Relaxed point defects in SrBeSbH (P4/nmm)

Each is one defect in a periodic cell, named by the atoms that it adds and removes. Nearby atoms may have rearranged, and its site needn't be the most stable one. Unless it was free, the lattice is the bulk crystal's, which may come from another functional.

Be in place of one Sb atom (Be17H16Sb15Sr16, charge -2, atomic moments summing to 0.4 μB), loosely relaxed in r2SCAN+rVV10:
64
Lattice="-8.279 -8.279 0 8.279 -8.279 0 0 -8.279 9.0955" pbc="T T T"
Sr -3.091 -11.377 1.309
Sr 1.028 -11.396 1.313
Sr 5.172 -11.373 1.307
Sr -3.138 -7.235 1.336
Sr 1.026 -7.228 1.283
Sr 5.197 -7.235 1.326
Sr 1.028 -3.075 1.333
Sr 1.024 -15.513 1.411
Sb -5.2 -13.423 3.02
Sb -1.048 -9.264 3.029
Sb 3.076 -9.267 3.021
Sb -1.048 -5.144 3.028
Sb -1.025 -13.431 3.124
Sb 3.064 -13.425 3.099
Sb -5.229 -9.273 3.132
Sb -1.002 -17.531 3.171
Be -0.987 -19.642 4.519
Be -5.138 -15.483 4.489
Be -3.126 -13.494 4.503
Be 5.131 -13.496 4.5
Be -5.183 -11.366 4.514
Be -1.006 -11.34 4.493
Be 3.108 -11.347 4.487
Be 1.007 -9.411 4.504
Be -3.131 -9.329 4.513
Be 5.136 -9.324 4.513
Be -1.059 -7.203 4.5
Be 1.01 -5.214 4.506
Be 2.744 -15.548 4.824
Be 1.018 -13.863 4.798
Be 1.044 -17.269 4.891
Be -0.657 -15.528 4.873
Sb 1.048 -19.735 6.005
Sb -3.106 -15.55 5.985
Be 1.051 -15.558 6.042
Sb 5.16 -15.554 5.984
Sb 1.045 -11.462 5.979
Sb -3.099 -11.416 5.987
Sb 5.178 -11.419 5.983
Sb 1.038 -7.314 5.954
Sr -1 -17.566 7.626
Sr 3.055 -17.563 7.646
Sr -1.018 -13.513 7.634
Sr 3.067 -13.512 7.646
Sr -1.037 -21.765 7.715
Sr -5.188 -17.607 7.713
Sr -5.19 -13.484 7.732
Sr -1.039 -9.33 7.714
H 1.023 -21.756 9.079
H -1.041 -19.667 9.055
H 3.103 -19.667 9.068
H -3.106 -17.593 9.061
H 1.02 -17.607 9.071
H 5.172 -17.589 9.074
H -5.194 -15.546 9.087
H -1.063 -15.537 9.071
H 3.112 -15.537 9.084
H 7.25 -15.544 9.079
H 5.174 -13.456 9.073
H -3.109 -13.446 9.071
H 1.025 -13.443 9.064
H -1.049 -11.382 9.08
H 3.105 -11.39 9.082
H 1.021 -9.305 9.069
